Relaxed structures: Fm-3m Mg2Si(110) on Pm-3m CsBr(110)

3 cells of Mg2Si(110) on 3 of CsBr(110), with [1-1-2] along [1-11]; the film is strained by −4.5% and −4.5% in the plane and +2.1% along its normal. The learned potential PET-MAD placed the film on the substrate, for up to three pairs of terminations. DFT then relaxed up to 6 Å on each side of the interface, with the rest of the substrate held and the rest of the film rigid, and the same atoms of each slab alone.

The interface (18 Br, 18 Cs, 60 Mg and 30 Si atoms), relaxed in r2SCAN+rVV10:
126
Lattice="4.2709 6.04 0 -8.5418 6.04 0 0 0 53.76" pbc="T T F"
Cs -4.271 3.019 7.172
Cs 0 3.019 7.172
Br -6.407 6.035 7.159
Br -2.136 6.035 7.159
Br 2.135 6.035 7.159
Cs -4.271 9.059 7.172
Br -2.144 3.018 10.176
Br 2.127 3.018 10.176
Cs -8.531 6.049 10.182
Cs -4.26 6.049 10.182
Cs 0.011 6.049 10.182
Br -2.144 9.058 10.176
Cs -4.271 3.02 13.212
Cs 0 3.02 13.212
Br -6.406 6.04 13.212
Br -2.135 6.04 13.212
Br 2.135 6.04 13.212
Cs -4.271 9.06 13.212
Cs 0 0 16.232
Br -2.135 3.02 16.232
Br 2.135 3.02 16.232
Cs -4.271 6.04 16.232
Cs 0 6.04 16.232
Br -2.135 9.06 16.232
Cs 0.063 3.111 19.212
Br -6.437 5.99 19.249
Cs -0.09 9.102 19.182
Br -2.118 6.005 19.35
Br 2.206 6.214 19.323
Cs -4.291 9.028 19.277
Br 2.015 3.003 22.048
Cs -4.334 6.189 22.359
Cs 0.475 6.638 22.444
Br -2.052 9.044 22.384
Cs -4.155 11.783 22.494
Br -1.62 4.307 23.828
Si 2.014 3.727 26.004
Mg -3.087 4.145 25.994
Mg -0.179 5.14 25.982
Si -5.199 5.72 25.954
Si 0.498 7.671 26.009
Mg -1.554 9.235 25.986
Mg -4.504 8.206 26.128
Mg -7.244 7.298 26.171
Mg 2.564 6.205 26.258
Si -0.164 0.711 28.339
Mg -2.375 2.199 28.32
Mg 0.588 3.264 28.323
Si -1.619 4.693 28.26
Mg -6.538 5.221 28.29
Mg -3.773 6.188 28.282
Mg -0.84 7.199 28.286
Si -2.994 8.725 28.268
Mg -5.165 10.226 28.338
Si 1.972 3.712 30.624
Mg -2.999 4.211 30.591
Mg -0.199 5.206 30.593
Si -5.152 5.715 30.603
Mg 2.687 6.239 30.62
Mg -7.295 7.227 30.615
Si 0.533 7.725 30.621
Mg -4.419 8.234 30.596
Mg -1.604 9.228 30.593
Si -0.168 0.684 32.887
Mg -2.327 2.186 32.887
Mg 0.564 3.208 32.887
Si -1.592 4.711 32.887
Mg -6.555 5.222 32.887
Mg -3.75 6.212 32.887
Mg -0.86 7.235 32.887
Si -3.016 8.738 32.887
Mg -5.174 10.239 32.887
Si 1.967 3.704 35.169
Mg -2.995 4.215 35.169
Mg -0.191 5.206 35.169
Si -5.151 5.718 35.169
Mg 2.699 6.228 35.169
Mg -7.309 7.219 35.169
Si 0.543 7.731 35.169
Mg -4.419 8.242 35.169
Mg -1.615 9.232 35.169
Si -0.168 0.684 37.451
Mg -2.327 2.186 37.451
Mg 0.564 3.208 37.451
Si -1.592 4.711 37.451
Mg -6.555 5.222 37.451
Mg -3.75 6.212 37.451
Mg -0.86 7.235 37.451
Si -3.016 8.738 37.451
Mg -5.174 10.239 37.451
Si 1.967 3.704 39.733
Mg -2.995 4.215 39.734
Mg -0.191 5.206 39.733
Si -5.151 5.718 39.733
Mg 2.699 6.228 39.734
Mg -7.309 7.219 39.733
Si 0.543 7.731 39.733
Mg -4.419 8.242 39.734
Mg -1.615 9.232 39.733
Si -0.168 0.684 42.016
Mg -2.327 2.186 42.016
Mg 0.564 3.208 42.016
Si -1.592 4.711 42.016
Mg -6.555 5.222 42.016
Mg -3.75 6.212 42.016
Mg -0.86 7.235 42.016
Si -3.016 8.738 42.016
Mg -5.174 10.239 42.016
Si 1.969 3.703 44.315
Mg -2.972 4.22 44.314
Mg -0.213 5.195 44.315
Si -5.149 5.716 44.315
Mg 2.722 6.234 44.314
Mg -7.331 7.209 44.315
Si 0.545 7.729 44.315
Mg -4.396 8.247 44.314
Mg -1.637 9.222 44.315
Mg -2.246 2.21 46.496
Mg 0.482 3.174 46.499
Mg -6.636 5.188 46.499
Mg -3.67 6.237 46.496
Mg -0.941 7.201 46.499
Mg -5.093 10.264 46.496
Si -0.171 0.676 46.621
Si -1.594 4.703 46.621
Si -3.018 8.73 46.621

The strained slab of Fm-3m Mg2Si(110) alone (60 Mg and 30 Si atoms), relaxed in r2SCAN+rVV10:
90
Lattice="4.2709 6.04 0 -8.5418 6.04 0 0 0 34.56" pbc="T T F"
Si 1.988 3.74 6.955
Si -5.13 5.753 6.956
Si 0.565 7.766 6.956
Mg -3.059 4.221 7.071
Mg -0.083 5.272 7.071
Mg 2.636 6.235 7.07
Mg -7.201 7.285 7.071
Mg -4.483 8.248 7.07
Mg -1.506 9.298 7.07
Si -0.147 0.721 9.254
Mg -2.326 2.214 9.277
Mg 0.608 3.254 9.277
Si -1.571 4.747 9.255
Mg -6.51 5.267 9.277
Mg -3.75 6.241 9.277
Mg -0.816 7.281 9.277
Si -2.995 8.774 9.254
Mg -5.174 10.268 9.277
Si 1.988 3.742 11.578
Mg -2.981 4.253 11.569
Mg -0.162 5.245 11.569
Si -5.13 5.756 11.578
Mg 2.714 6.266 11.569
Mg -7.28 7.259 11.569
Si 0.564 7.769 11.578
Mg -4.404 8.28 11.569
Mg -1.585 9.272 11.569
Si -0.148 0.725 13.846
Mg -2.306 2.226 13.846
Mg 0.584 3.249 13.846
Si -1.572 4.752 13.846
Mg -6.534 5.262 13.846
Mg -3.73 6.253 13.846
Mg -0.839 7.275 13.846
Si -2.995 8.778 13.846
Mg -5.153 10.279 13.846
Si 1.987 3.745 16.128
Mg -2.975 4.255 16.129
Mg -0.171 5.246 16.128
Si -5.131 5.758 16.128
Mg 2.72 6.269 16.129
Mg -7.289 7.259 16.128
Si 0.564 7.771 16.128
Mg -4.399 8.282 16.129
Mg -1.594 9.273 16.128
Si -0.148 0.725 18.41
Mg -2.306 2.226 18.411
Mg 0.584 3.249 18.411
Si -1.572 4.752 18.41
Mg -6.534 5.262 18.411
Mg -3.73 6.253 18.411
Mg -0.839 7.275 18.411
Si -2.995 8.778 18.41
Mg -5.153 10.279 18.411
Si 1.987 3.745 20.693
Mg -2.975 4.255 20.693
Mg -0.171 5.246 20.693
Si -5.131 5.758 20.693
Mg 2.72 6.269 20.693
Mg -7.289 7.259 20.693
Si 0.564 7.771 20.693
Mg -4.399 8.282 20.693
Mg -1.594 9.273 20.693
Si -0.148 0.725 22.975
Mg -2.306 2.226 22.975
Mg 0.584 3.249 22.975
Si -1.572 4.752 22.975
Mg -6.534 5.262 22.975
Mg -3.73 6.253 22.975
Mg -0.839 7.275 22.975
Si -2.995 8.778 22.975
Mg -5.153 10.279 22.975
Si 1.989 3.743 25.275
Mg -2.952 4.261 25.273
Mg -0.193 5.236 25.275
Si -5.129 5.756 25.275
Mg 2.743 6.274 25.273
Mg -7.311 7.249 25.275
Si 0.566 7.77 25.275
Mg -4.375 8.287 25.273
Mg -1.616 9.262 25.275
Mg -2.225 2.251 27.455
Mg 0.503 3.215 27.458
Mg -6.615 5.228 27.458
Mg -3.649 6.277 27.455
Mg -0.921 7.241 27.458
Mg -5.073 10.304 27.455
Si -0.15 0.717 27.581
Si -1.574 4.744 27.581
Si -2.998 8.77 27.581
